Relaxed structures from a DFT study of a Si dangling bond (backed by two O and one Si) near the interface of SiO2 on Si0.75Ge0.25(110) strained to Si

They can include metastable forms and reference structures, such as a clean host or a free molecule. Learned potentials proposed many of the starting structures, and made any amorphous part.

A reaction's end (Ge24H8O74Si128), relaxed in HSE06:
234
Lattice="10.8886 0 0 0 11.5491 0 -0.1192 0.8476 31.2664" pbc="T T T"
Si 1.5 0.321 0.645
Si 1.503 4.089 0.563
Si 7.96 6.078 0.646
Si 7.931 2.163 0.662
Si 2.853 6.035 0.69
Si 1.462 7.901 0.658
Si 2.727 9.88 0.727
Si 2.9 2.204 0.797
Si 8.062 9.939 0.812
Si 6.623 0.221 0.87
Si 6.682 4.134 0.857
Si 6.705 8.034 0.852
Si 0 0.302 2.517
Si 9.494 2.201 2.474
Si 0.013 4.12 2.466
Si 9.492 6.023 2.473
Ge 0.01 7.951 2.574
Si 9.535 9.925 2.622
Si 4.022 6.047 2.72
Si 3.987 9.905 2.711
Si 5.344 0.246 2.798
Si 4.049 2.181 2.804
Ge 5.401 4.126 2.828
Ge 5.39 7.994 2.804
Si 1.233 0.268 4.548
Si 8.158 2.192 4.473
Si 1.283 4.161 4.492
Si 8.201 6.043 4.498
Si 6.785 0.288 4.625
Si 2.664 6.047 4.608
Si 1.296 7.942 4.613
Ge 2.64 9.901 4.648
Ge 8.184 9.903 4.605
Ge 2.607 2.198 4.653
Si 6.86 4.13 4.67
Si 6.825 7.943 4.677
Si 10.849 0.241 6.511
Ge 9.466 2.167 6.482
Ge -0.022 4.15 6.495
Si 4.082 6.042 6.502
Si 9.497 6.089 6.464
Si 5.458 0.255 6.563
Ge 4.078 2.207 6.592
Si 5.471 4.145 6.558
Si 5.434 7.97 6.572
Si 10.862 7.979 6.55
Si 4.085 9.897 6.567
Si 9.512 9.887 6.581
Ge 8.123 6.062 8.419
Ge 1.348 0.265 8.468
Si 6.794 0.264 8.487
Si 2.703 2.22 8.531
Si 8.125 2.188 8.466
Si 1.337 4.105 8.476
Si 6.776 4.1 8.49
Ge 2.719 6.05 8.469
Si 1.34 7.996 8.471
Si 6.749 8.007 8.523
Si 2.741 9.871 8.5
Si 8.146 9.896 8.494
Si 9.492 2.186 10.385
Si -0.009 4.083 10.4
Si 4.081 6.087 10.423
Ge 9.549 6.062 10.39
Si 0.022 8.021 10.423
Si 9.517 9.899 10.405
Si -0.033 11.818 10.431
Ge 5.407 11.813 10.439
Si 4.013 2.2 10.46
Ge 5.418 4.123 10.453
Si 5.434 7.987 10.475
Si 4.039 9.859 10.465
Si 8.138 2.191 12.31
Si 1.326 4.1 12.336
Ge 2.681 6.066 12.343
Si 1.351 11.802 12.345
Si 2.681 2.185 12.385
Si 6.789 4.092 12.402
Ge 8.14 6.053 12.376
Si 1.313 8.023 12.395
Si 6.749 7.992 12.43
Si 2.714 9.899 12.41
Ge 8.168 9.898 12.378
Si 6.782 11.834 12.391
Ge 9.533 2.216 14.234
Si 4.064 2.169 14.286
Si 5.429 4.07 14.313
Si 0.018 4.154 14.277
Ge 4.109 6.068 14.321
Si 9.541 6.066 14.294
Si -0.017 7.981 14.34
Ge 0.025 11.777 14.333
Si 5.424 11.825 14.308
Si 5.435 8.036 14.39
Si 4.039 9.92 14.379
Si 9.494 9.861 14.365
Si 1.471 4.096 16.125
Si 2.791 2.166 16.243
Ge 8.211 2.191 16.249
Si 6.756 4.088 16.236
Ge 8.088 6.056 16.181
Si 8.088 9.91 16.249
Si 6.768 11.826 16.231
Si 2.734 6.035 16.253
Si 1.365 11.85 16.317
Ge 1.312 7.974 16.351
Si 6.7 8.022 16.387
Si 2.718 9.924 16.363
Si 0.202 4.186 18.036
Si 9.537 5.939 18.032
Si 4.136 2.18 18.186
Si 9.677 2.326 18.155
Si 5.469 4.102 18.201
Si 4.055 5.975 18.181
Si 10.667 7.979 18.234
Si 9.423 9.977 18.155
Si -0.019 11.819 18.24
Si 5.472 11.797 18.187
Si 5.282 7.947 18.362
Si 4.012 9.989 18.363
O 8.622 5.502 19.337
H 3.221 2.174 19.365
O 8.661 2.755 19.38
O 1.079 4.295 19.443
O 8.544 10.119 19.547
O 6.444 11.723 19.515
O 6.412 4.1 19.559
O 3.15 5.927 19.551
O 0.876 11.619 19.605
O 3.162 10.338 19.743
O 6.069 7.675 19.805
Si 7.985 4.129 19.912
Si 1.925 5.307 20.384
Si 7.435 10.861 20.448
Si 0.297 7.932 20.511
Si 1.792 10.677 20.554
O 1.013 6.524 20.907
O 1.121 9.262 20.91
H 9.86 7.97 21.149
Si 6.101 8.2 21.327
O 6.667 9.712 21.287
O 8.28 4.146 21.476
O 8.082 11.895 21.505
O 2.471 4.52 21.675
O 4.631 8.257 22.017
O 1.942 11.461 21.951
O 6.965 7.215 22.304
O 3.06 2.108 22.577
O 4.927 3.971 22.556
Si 3.333 3.688 22.729
Si 8.702 4.599 22.94
Si 7.689 0.834 22.993
O 6.597 2.015 22.98
O 9.16 6.168 23.034
Si 2.059 0.98 23.156
H -0.038 7.033 23.396
O 0.582 7.771 23.374
O 9.943 3.729 23.465
Si 8.059 7.282 23.51
O 0.68 1.691 23.626
Si 6.061 3.408 23.576
H 1.431 7.381 23.59
Si 4.451 8.375 23.622
O 8.399 8.865 23.669
O 9.009 1.288 23.775
O 7.335 4.385 23.793
O 7.004 11.167 23.77
O 3.228 9.333 23.992
Si 10.191 2.293 24.182
O 4.07 6.904 24.213
O 2.929 4.067 24.261
O 5.832 8.92 24.273
H 0.542 9.209 24.365
Si 7.23 9.729 24.422
O 2.668 11.808 24.473
O 0.814 9.983 24.898
O 5.327 3.256 25.019
Si 2.384 10.294 24.994
O 7.809 6.845 25.066
Si 3.895 3.805 25.546
O 10.108 2.538 25.787
Si 3.608 6.706 25.76
O 2.002 6.921 25.874
O 7.601 9.964 25.971
O 10.275 7.099 26.159
O 9.013 4.862 26.337
O 4.038 5.242 26.286
Si 8.787 6.46 26.306
H 6.632 0.725 26.493
O 3.255 2.709 26.522
O 2.905 10.075 26.52
O 4.355 7.858 26.589
Si 0.796 7.048 26.947
Si 9.454 3.439 26.963
Si 6.775 10.912 27.007
O 5.341 10.25 27.236
Si 4.077 9.286 27.301
O 8.142 2.788 27.663
O 8.114 7.035 27.651
O 1.39 1.325 27.815
O 1.004 8.339 27.875
Si 2.659 2.305 27.954
O 0.894 5.807 27.953
O 10.489 3.621 28.193
O 7.507 10.926 28.444
O 9.891 12.05 28.581
O 2.181 3.653 28.716
O 9.693 9.453 28.737
O 3.759 1.519 28.844
Si 0.799 4.482 28.838
O 7.394 4.951 28.949
O 3.851 8.877 28.855
Si 7.468 3.356 29.023
Si 7.416 6.548 29.015
Si 0.563 12.136 28.985
O 5.945 2.852 29.112
O 5.907 7.13 29.101
Si 0.368 9.202 29.063
O 1.13 10.629 29.145
Si 8.948 10.84 29.11
Si 4.803 2.083 29.937
Si 4.758 7.983 29.862
O 8.319 2.921 30.342
O 8.305 6.986 30.309
O 0.688 1.336 30.415
O 0.55 4.843 30.394
O 0.5 8.523 30.52
O 3.774 6.981 30.669
O 8.847 10.923 30.713
O 5.507 0.921 30.809
O 3.989 3.062 30.931
O 5.511 8.991 30.871
H 3.559 10.748 30.861
H 5.587 5.024 31.008

A reaction's end (Ge24H8O74Si128), relaxed in HSE06:
234
Lattice="10.8886 0 0 0 11.5491 0 -0.1192 0.8476 31.2664" pbc="T T T"
Si 1.496 0.316 0.644
Si 1.495 4.091 0.558
Si 7.96 6.074 0.647
Si 7.928 2.158 0.661
Si 2.848 6.03 0.697
Si 1.458 7.898 0.652
Si 2.726 9.876 0.722
Si 2.89 2.204 0.793
Si 8.058 9.938 0.819
Si 6.617 0.218 0.868
Si 6.682 4.131 0.856
Si 6.706 8.029 0.856
Si 0.001 0.298 2.517
Si 9.495 2.197 2.469
Si 0.012 4.117 2.463
Si 9.494 6.02 2.47
Ge 0.012 7.949 2.571
Si 9.536 9.923 2.623
Si 4.023 6.046 2.723
Si 3.987 9.902 2.705
Si 5.341 0.245 2.796
Si 4.046 2.18 2.798
Ge 5.399 4.123 2.825
Ge 5.391 7.991 2.807
Si 1.238 0.265 4.545
Si 8.162 2.189 4.468
Si 1.286 4.159 4.487
Si 8.206 6.041 4.495
Si 6.788 0.286 4.619
Si 2.667 6.044 4.608
Si 1.3 7.939 4.608
Ge 2.645 9.898 4.643
Ge 8.187 9.901 4.605
Ge 2.61 2.196 4.65
Si 6.864 4.127 4.662
Si 6.83 7.94 4.676
Si 10.856 0.239 6.507
Ge 9.474 2.164 6.474
Ge -0.015 4.148 6.49
Si 4.091 6.039 6.498
Si 9.505 6.087 6.459
Si -0.02 7.977 6.544
Si 5.467 0.253 6.558
Ge 4.086 2.205 6.585
Si 5.479 4.142 6.551
Si 5.442 7.967 6.571
Si 4.094 9.894 6.559
Si 9.519 9.885 6.577
Ge 8.135 6.06 8.415
Ge 1.361 0.262 8.459
Si 6.805 0.262 8.48
Si 2.714 2.218 8.523
Si 8.137 2.185 8.459
Si 1.349 4.103 8.468
Si 6.788 4.097 8.48
Ge 2.73 6.048 8.463
Si 1.353 7.994 8.46
Si 6.761 8.004 8.52
Si 2.754 9.868 8.492
Si 8.157 9.894 8.49
Si 9.51 2.183 10.374
Si 0.007 4.081 10.393
Ge 5.433 4.121 10.441
Si 4.096 6.084 10.413
Ge 9.566 6.061 10.383
Si 0.039 8.02 10.41
Si 9.533 9.896 10.397
Si -0.016 11.815 10.421
Ge 5.421 11.81 10.432
Si 4.028 2.198 10.45
Si 5.449 7.983 10.473
Si 4.055 9.856 10.455
Si 8.158 2.188 12.296
Si 1.341 4.098 12.329
Ge 2.698 6.064 12.333
Si 1.369 11.798 12.334
Si 2.698 2.183 12.375
Si 6.814 4.091 12.381
Ge 8.163 6.053 12.371
Si 1.331 8.021 12.378
Si 6.769 7.989 12.426
Si 2.733 9.897 12.399
Ge 8.188 9.894 12.371
Si 6.805 11.831 12.378
Ge 9.551 2.209 14.221
Si 4.098 2.168 14.263
Si 0.031 4.149 14.269
Si 5.459 4.069 14.287
Ge 4.136 6.062 14.302
Si 9.56 6.067 14.295
Si 0.006 7.98 14.322
Ge 0.043 11.773 14.32
Si 5.456 11.823 14.296
Si 5.457 8.034 14.388
Si 4.069 9.922 14.36
Si 9.51 9.856 14.361
Si 1.496 4.082 16.105
Si 2.831 2.168 16.216
Ge 8.236 2.183 16.239
Si 6.79 4.083 16.204
Si 2.753 6.02 16.224
Ge 8.103 6.064 16.185
Si 8.107 9.9 16.25
Si 6.789 11.82 16.228
Ge 1.362 7.977 16.31
Si 2.751 9.932 16.337
Si 1.407 11.857 16.287
Si 6.698 8.021 16.402
Si 0.229 4.176 18.015
Si 9.587 5.928 18.011
Si 9.709 2.316 18.138
Si 4.067 5.942 18.148
Si 9.475 10.005 18.133
Si 4.161 2.186 18.166
Si 5.511 4.096 18.161
Si 10.722 7.985 18.171
Si 0.034 11.831 18.205
Si 5.487 11.798 18.183
Si 5.227 7.939 18.372
Si 4.013 10.001 18.355
H 7.963 7.874 18.657
H 3.239 2.198 19.34
O 8.738 5.44 19.349
O 8.705 2.709 19.387
H 8.204 7.836 19.36
O 6.471 4.101 19.505
O 1.052 4.324 19.45
O 3.195 5.841 19.533
O 8.632 10.27 19.525
O 6.444 11.737 19.518
O 0.895 11.632 19.594
O 3.164 10.345 19.739
Si 8.033 4.092 19.9
O 5.865 7.627 19.874
Si 1.95 5.298 20.383
Si 0.376 7.932 20.423
Si 7.464 10.886 20.434
Si 1.796 10.688 20.55
O 1.129 6.579 20.915
O 1.12 9.272 20.92
O 9.799 7.909 21.124
O 6.71 9.687 21.214
Si 6.036 8.229 21.353
O 8.255 4.112 21.477
O 8.061 11.909 21.53
H 9.619 7.069 21.569
O 2.446 4.481 21.671
O 1.92 11.454 21.961
O 4.588 8.379 22.066
O 6.88 7.243 22.35
O 3.047 2.09 22.609
O 4.897 3.964 22.564
Si 3.306 3.678 22.743
Si 8.658 4.585 22.942
Si 7.654 0.833 23.014
O 6.556 2.006 23.003
O 9.08 6.164 23.001
Si 2.026 0.977 23.166
O 9.903 3.729 23.477
Si 8.001 7.281 23.534
O 0.635 1.682 23.61
Si 6.023 3.402 23.592
Si 4.407 8.401 23.67
O 8.355 8.859 23.726
O 8.97 1.284 23.809
O 7.299 4.374 23.8
O 6.968 11.158 23.775
O 3.163 9.329 24.052
Si 10.158 2.295 24.191
O 4.076 6.91 24.224
O 2.894 4.061 24.269
O 5.779 8.95 24.343
H 0.329 9.603 24.289
Si 7.189 9.737 24.465
O 2.586 11.789 24.495
O 5.293 3.264 25.035
O 7.767 6.81 25.077
O 0.767 9.918 25.079
Si 2.341 10.287 25.059
Si 3.857 3.811 25.556
O 10.104 2.535 25.797
Si 3.558 6.71 25.751
O 1.957 6.93 25.847
O 7.58 10.001 26.004
O 10.239 7.118 26.133
O 9.011 4.858 26.347
O 3.986 5.247 26.293
Si 8.767 6.453 26.306
H 6.562 0.735 26.543
O 3.228 2.703 26.526
O 4.29 7.859 26.605
O 2.87 10.099 26.578
Si 0.76 7.052 26.921
Si 9.445 3.434 26.973
Si 6.734 10.923 27.048
Si 4.041 9.278 27.335
O 5.316 10.228 27.272
O 8.127 2.783 27.66
O 8.102 7.031 27.653
O 1.373 1.322 27.823
O 0.85 5.797 27.918
O 0.973 8.326 27.876
Si 2.638 2.307 27.962
O 10.471 3.609 28.211
O 7.48 10.938 28.478
O 9.873 12.047 28.583
O 2.163 3.66 28.716
O 9.667 9.45 28.742
Si 0.78 4.49 28.831
O 3.74 1.522 28.851
O 3.823 8.864 28.887
Si 7.455 3.351 29.021
O 7.382 4.947 28.95
Si 7.406 6.544 29.017
Si 0.545 12.13 28.989
O 5.932 2.849 29.108
O 5.898 7.128 29.103
Si 0.344 9.194 29.062
O 1.108 10.62 29.143
Si 8.932 10.84 29.121
Si 4.792 2.083 29.938
Si 4.751 7.972 29.876
O 8.308 2.915 30.338
O 8.298 6.981 30.308
O 0.674 1.328 30.419
O 0.545 4.866 30.386
O 0.486 8.518 30.521
O 3.78 6.961 30.685
O 8.851 10.923 30.725
O 5.497 0.923 30.81
O 3.982 3.067 30.931
O 5.507 8.984 30.879
H 3.556 10.748 30.854
H 5.59 5.019 31.006
